Relaxed structures: FrCdI3

Films of FrCdI3 with (001) faces were cut to different thicknesses. Each has the bulk's composition, and bare surfaces. Indices refer to the conventional cell of the ordered crystal (C2/m). The in-plane lattice was held at the bulk's, and all atoms relaxed.

FrCdI3 (C2/m), relaxed in r2SCAN+D3(BJ)-ATM:
{"group": "C2/m", "cell": {"a": 13.548, "b": 11.465, "c": 6.129, "beta": 90.06}, "sites": [["Cd", "4g", 0, 0.334, 0], ["Fr", "4i", 0.1871, 0, 0.7564], ["I", "4i", 0.1107, 0.5, 0.7517], ["I", "8j", 0.1281, 0.2088, 0.2575]]}

The (001) surface of FrCdI3 (C2/m), 6.1 Å film, relaxed in HSE06:
10
Lattice="9.2811 -0.2222 0 -1.9289 9.0811 0 0 0 16.0927" pbc="T T F"
I 4.699 3.58 6.391
I 0.16 3.111 6.466
I 4.324 8.128 6.466
Fr 0.387 7.159 6.88
Cd 2.406 3.024 8.046
Cd 4.823 5.937 8.046
Fr 6.842 1.802 9.213
I 2.905 0.833 9.627
I 7.069 5.85 9.627
I 2.529 5.381 9.702

The (001) surface of FrCdI3 (C2/m), 6.1 Å film, relaxed in PBEsol:
10
Lattice="8.8294 -0.0001 0 -1.6273 8.6781 0 0 0 16.0927" pbc="T T F"
I 0.152 2.973 6.439
I 4.655 3.464 6.439
I 4.307 7.981 6.439
Fr 0.409 6.988 6.804
Cd 2.358 2.959 8.046
Cd 4.729 5.815 8.046
Fr 6.678 1.785 9.289
I 2.78 0.793 9.654
I 2.432 5.309 9.654
I 6.935 5.8 9.654

The (001) surface of FrCdI3 (C2/m), 6.1 Å film, relaxed in r2SCAN:
10
Lattice="9.0393 -0.0226 0 -1.6882 8.8803 0 0 0 16.0927" pbc="T T F"
I 0.193 3.029 6.424
I 4.743 3.543 6.429
I 4.409 8.11 6.424
Fr 0.383 7.162 6.765
Cd 2.417 3.033 8.046
Cd 4.816 5.923 8.046
Fr 6.85 1.794 9.328
I 2.824 0.845 9.669
I 2.49 5.413 9.663
I 7.041 5.926 9.669

The (001) surface of FrCdI3 (C2/m), 6.1 Å film, relaxed in r2SCAN+D3(BJ)-ATM:
10
Lattice="8.858 0.0989 0 -1.5353 8.7245 0 0 0 16.0927" pbc="T T F"
I 0.224 2.947 6.382
I 4.468 8.06 6.382
I 4.766 3.495 6.473
Fr 0.33 7.176 6.707
Cd 2.415 3.026 8.046
Cd 4.794 5.893 8.046
Fr 6.878 1.742 9.386
I 2.443 5.423 9.62
I 2.741 0.858 9.711
I 6.984 5.971 9.711

The (001) surface of FrCdI3 (C2/m), 12.2 Å film, relaxed in r2SCAN+D3(BJ)-ATM:
20
Lattice="8.858 0.0989 0 -1.5353 8.7245 0 0 0 22.1727" pbc="T T F"
I 0.184 2.954 6.366
I 4.453 8.098 6.366
I 4.72 3.533 6.509
Fr 0.322 7.183 6.589
Cd 2.351 3.048 8.048
Cd 4.76 5.951 8.048
Fr 6.866 1.752 9.446
I 2.771 0.813 9.61
I 2.397 5.461 9.589
I 7.035 5.95 9.61
I 0.117 3.016 12.563
I 4.755 3.505 12.584
I 4.38 8.153 12.563
Fr 0.285 7.214 12.726
Cd 2.391 3.015 14.125
Cd 4.8 5.918 14.125
Fr 6.83 1.782 15.584
I 2.432 5.432 15.663
I 2.698 0.868 15.807
I 6.967 6.011 15.807

The (001) surface of FrCdI3 (C2/m), 18.2 Å film, relaxed in HSE06:
30
Lattice="9.2811 -0.2222 0 -1.9289 9.0811 0 0 0 28.2528" pbc="T T F"
I 0.157 3.044 6.371
I 4.773 3.519 6.385
I 4.39 8.143 6.371
Fr 0.443 7.112 6.6
Cd 2.41 2.98 7.931
Cd 4.868 5.941 7.931
I 2.918 0.72 9.438
Fr 6.967 1.699 9.363
I 7.182 5.858 9.438
I 2.512 5.396 9.502
I 0.01 3.084 12.609
Fr 0.226 7.293 12.611
I 4.323 8.28 12.609
I 4.739 3.547 12.67
Cd 2.311 3.035 14.126
Cd 4.795 6.028 14.126
I 2.782 0.783 15.643
Fr 6.88 1.771 15.642
I 2.367 5.516 15.583
I 7.095 5.98 15.643
I -0.076 3.206 18.815
I 4.594 3.668 18.751
I 4.187 8.343 18.815
Fr 0.139 7.365 18.89
Cd 2.238 3.122 20.322
Cd 4.696 6.084 20.322
Fr 6.662 1.951 21.653
I 2.716 0.92 21.882
I 2.332 5.545 21.868
I 6.949 6.02 21.882

The (001) surface of FrCdI3 (C2/m), 18.2 Å film, relaxed in PBEsol:
30
Lattice="8.8294 -0.0001 0 -1.6273 8.6781 0 0 0 28.2528" pbc="T T F"
I 0.125 2.941 6.456
I 4.657 3.463 6.535
I 4.334 8.013 6.456
Fr 0.414 6.984 6.705
Cd 2.316 2.962 8.068
Cd 4.718 5.856 8.068
Fr 6.724 1.747 9.474
I 2.797 0.74 9.603
I 2.392 5.342 9.627
I 6.99 5.792 9.603
I 0.026 3.018 12.571
I 4.642 3.475 12.629
I 4.241 8.096 12.571
Fr 0.299 7.08 12.665
Cd 2.275 2.975 14.126
Cd 4.697 5.894 14.126
Fr 6.673 1.789 15.588
I 2.331 5.393 15.624
I 2.731 0.773 15.681
I 6.946 5.851 15.681
I 4.58 3.526 18.626
I -0.018 3.076 18.65
I 4.175 8.128 18.65
Fr 0.248 7.122 18.779
Cd 2.254 3.013 20.185
Cd 4.656 5.907 20.185
Fr 6.558 1.885 21.548
I 2.315 5.406 21.717
I 2.638 0.856 21.797
I 6.847 5.928 21.797

The (001) surface of FrCdI3 (C2/m), 18.2 Å film, relaxed in r2SCAN:
30
Lattice="9.0393 -0.0226 0 -1.6882 8.8803 0 0 0 28.2528" pbc="T T F"
I 0.15 3.015 6.323
I 4.415 8.154 6.323
I 4.727 3.556 6.414
Fr 0.362 7.179 6.532
Cd 2.355 3.051 7.956
Cd 4.786 5.981 7.956
Fr 6.879 1.77 9.396
I 2.818 0.805 9.499
I 2.421 5.47 9.512
I 7.079 5.94 9.499
I 0.066 3.054 12.554
I 4.741 3.544 12.638
Fr 0.256 7.267 12.611
I 4.362 8.23 12.554
Cd 2.332 3.05 14.126
Cd 4.784 6.004 14.126
Fr 6.86 1.786 15.642
I 2.374 5.509 15.615
I 2.754 0.823 15.699
I 7.05 6 15.699
I 4.694 3.584 18.74
I 0.036 3.114 18.754
I 4.297 8.248 18.754
Fr 0.236 7.284 18.856
Cd 2.329 3.073 20.296
Cd 4.76 6.002 20.296
Fr 6.753 1.875 21.721
I 2.389 5.497 21.839
I 2.7 0.899 21.93
I 6.965 6.038 21.93

The (001) surface of FrCdI3 (C2/m), 18.2 Å film, relaxed in r2SCAN+D3(BJ)-ATM:
30
Lattice="8.858 0.0989 0 -1.5353 8.7245 0 0 0 28.2528" pbc="T T F"
I 0.16 2.961 6.336
I 4.442 8.12 6.336
I 4.701 3.549 6.46
Fr 0.311 7.192 6.559
Cd 2.336 3.06 8.004
Cd 4.746 5.963 8.004
Fr 6.832 1.781 9.429
I 2.769 0.83 9.57
I 2.389 5.467 9.553
I 7.017 5.949 9.57
I 0.09 3.028 12.536
I 4.364 8.177 12.536
I 4.712 3.54 12.612
Fr 0.263 7.232 12.641
Cd 2.335 3.045 14.126
Cd 4.76 5.968 14.126
Fr 6.831 1.781 15.611
I 2.382 5.473 15.641
I 2.731 0.836 15.717
I 7.004 5.985 15.717
I 0.077 3.064 18.683
I 4.705 3.546 18.7
I 4.325 8.183 18.683
Fr 0.262 7.233 18.823
Cd 2.348 3.05 20.249
Cd 4.758 5.953 20.249
Fr 6.783 1.821 21.693
I 2.393 5.464 21.793
I 2.652 0.893 21.916
I 6.934 6.052 21.916
